Relaxed crystal structures

CH3NH3F (R3m), relaxed in r2SCAN+rVV10:
{"group": "R3m", "cell": {"a": 4.421, "c": 12.954}, "sites": [["C", "3a", 0, 0, 0], ["H", "9b", 0.1291, 0.8709, 0.141], ["H", "9b", 0.1995, 0.8005, 0.638], ["N", "3a", 0, 0, 0.1142], ["F", "3a", 0, 0, 0.5013]]}

HCN (Imm2), relaxed in r2SCAN+rVV10:
{"group": "Imm2", "cell": {"a": 3.788, "b": 4.637, "c": 4.268}, "sites": [["H", "2a", 0, 0, 0], ["C", "2a", 0, 0, 0.2539], ["N", "2a", 0, 0, 0.5231]]}

HNO3 (Cmc21), relaxed in r2SCAN+rVV10:
{"group": "Cmc2_1", "cell": {"a": 5.337, "b": 5.84, "c": 7.215}, "sites": [["N", "4a", 0, 0.1797, 0.5], ["O", "4a", 0, 0.2725, 0.3282], ["O", "4a", 0, -0.0299, 0.5106], ["O", "4a", 0, 0.3146, 0.6255], ["H", "4a", 0, 0.1441, 0.2375]]}

NH3OF4 (R3), relaxed in r2SCAN+rVV10:
{"group": "R3", "cell": {"a": 6.747, "c": 9.846}, "sites": [["F", "3a", 0, 0, 0.075], ["F", "9b", 0.3201, 0.2847, -0.0442], ["H", "9b", 0.1926, 0.1732, 0.0145], ["N", "3a", 0, 0, 0.6718], ["O", "3a", 0, 0, 0.7812]]}

NH3OF4 (P1), relaxed in r2SCAN+rVV10:
{"group": "P1", "cell": {"a": 4.362, "b": 4.722, "c": 5.232, "alpha": 90.65, "beta": 114.02, "gamma": 106.49}, "sites": [["N", "1a", 0, 0, 0], ["H", "1a", 0.124, 0.5376, 0.7899], ["H", "1a", 0.5581, 0.378, 0.5167], ["H", "1a", 0.9552, 0.6337, 0.3877], ["O", "1a", 0.758, 0.0315, 0.9834], ["F", "1a", 0.0266, 0.5939, 0.2397], ["F", "1a", 0.3089, 0.4506, 0.8968], ["F", "1a", 0.4167, 0.1684, 0.4655], ["F", "1a", 0.8569, 0.6578, 0.6148]]}

NHF6 (P3m1), relaxed in r2SCAN+rVV10:
{"group": "P3m1", "cell": {"a": 4.682, "c": 5.266}, "sites": [["N", "1a", 0, 0, 0], ["F", "1a", 0, 0, 0.2482], ["F", "3d", 0.1512, 0.8488, 0.9138], ["F", "1c", "2/3", "1/3", 0.1779], ["H", "1c", "2/3", "1/3", 0.407], ["F", "1c", "2/3", "1/3", 0.6114]]}

(HF)(NF3) (P21), relaxed in r2SCAN+rVV10:
{"group": "P2_1", "cell": {"a": 6.378, "b": 4.098, "c": 6.358, "beta": 121.4}, "sites": [["N", "2a", 0.643, 0, 0.2889], ["F", "2a", 0.5871, 0.672, 0.244], ["F", "2a", 0.869, 1.0124, 0.3074], ["F", "2a", 0.7102, 0.025, 0.533], ["F", "2a", 0.1173, 0.017, 0.0475], ["H", "2a", 0.0251, 0.2204, 0.0105]]}

(HF)3(NF3) (R3), relaxed in r2SCAN+rVV10:
{"group": "R3", "cell": {"a": 7.309, "c": 7.234}, "sites": [["N", "3a", 0, 0, 0.548], ["F", "9b", 0.0127, 0.1749, 0.4617], ["F", "9b", 0.2316, 0.1485, 0.0826], ["H", "9b", 0.1221, 0.1816, 0.0776]]}

(HF)3(NF3) (R3), relaxed in r2SCAN+rVV10:
{"group": "R3", "cell": {"a": 7.672, "c": 6.284}, "sites": [["N", "3a", 0, 0, 0.548], ["F", "9b", -0.0781, 0.1068, 0.4496], ["F", "9b", 0.2231, 0.116, -0.0144], ["H", "9b", 0.1321, 0.1653, -0.0207]]}

(HF)3(NF3) (P1), relaxed in r2SCAN+rVV10:
{"group": "P1", "cell": {"a": 4.616, "b": 4.118, "c": 6.422, "alpha": 100.69, "beta": 106.5, "gamma": 107.65}, "sites": [["N", "1a", 0, 0, 0], ["H", "1a", 0.4028, 0.8824, 0.6249], ["H", "1a", 0.4569, 0.3961, 0.6308], ["H", "1a", 0.8779, 0.619, 0.46], ["F", "1a", 0.2014, 0.2482, 0.932], ["F", "1a", 0.2234, 0.957, 0.1753], ["F", "1a", 0.2712, 0.6409, 0.6193], ["F", "1a", 0.5805, 0.2445, 0.6461], ["F", "1a", 0.7332, 0.7259, 0.4028], ["F", "1a", 0.8754, 0.2068, 0.115]]}

(HF)(NOF3) (P21), relaxed in r2SCAN+rVV10:
{"group": "P2_1", "cell": {"a": 7.654, "b": 4.164, "c": 5.697, "beta": 109.93}, "sites": [["N", "2a", 0.716, 0, 0.3394], ["F", "2a", 0.5721, 0.7916, 0.3578], ["F", "2a", 0.8709, 0.781, 0.4031], ["F", "2a", 0.7588, 0.1743, 0.5707], ["O", "2a", 0.686, 0.1475, 0.1586], ["F", "2a", 0.0834, 0.1293, 0.0711], ["H", "2a", 0.0182, 0.3307, 0.0156]]}

(HF)3(NF3) (P21), relaxed in r2SCAN+rVV10:
{"group": "P2_1", "cell": {"a": 8.032, "b": 4.168, "c": 6.446, "beta": 86.82}, "sites": [["N", "2a", 0.2456, 0, 0.3258], ["F", "2a", 0.112, 0.7951, 0.3656], ["F", "2a", 0.3796, 0.7992, 0.3561], ["F", "2a", 0.241, 0.1812, 0.504], ["F", "2a", -0.0532, 0.3453, 0.0808], ["H", "2a", -0.0093, 0.5429, 0.0205], ["F", "2a", 0.2744, 0.3661, -0.1063], ["F", "2a", 0.4298, 0.8629, 0.8732], ["H", "2a", 0.336, 1.1652, -0.1126], ["H", "2a", 0.3671, 0.6626, 0.8809]]}

(HF)3(NF3) (P1), relaxed in r2SCAN+rVV10:
{"group": "P1", "cell": {"a": 5.405, "b": 3.265, "c": 6.838, "alpha": 86.68, "beta": 74.12, "gamma": 103.77}, "sites": [["N", "1a", 0, 0.162, 0], ["F", "1a", 0.9793, -0.054, 0.1875], ["F", "1a", 0.224, 0.0778, 0.8739], ["F", "1a", 0.7976, -0.1011, 0.9439], ["F", "1a", 0.634, 0.935, 0.5774], ["F", "1a", 0.0539, 0.4472, 0.5439], ["F", "1a", 0.4419, 0.2508, 0.3467], ["H", "1a", 0.8048, 0.1303, 0.5698], ["H", "1a", 0.2093, 0.3629, 0.463], ["H", "1a", 0.5217, 0.1243, 0.4386]]}
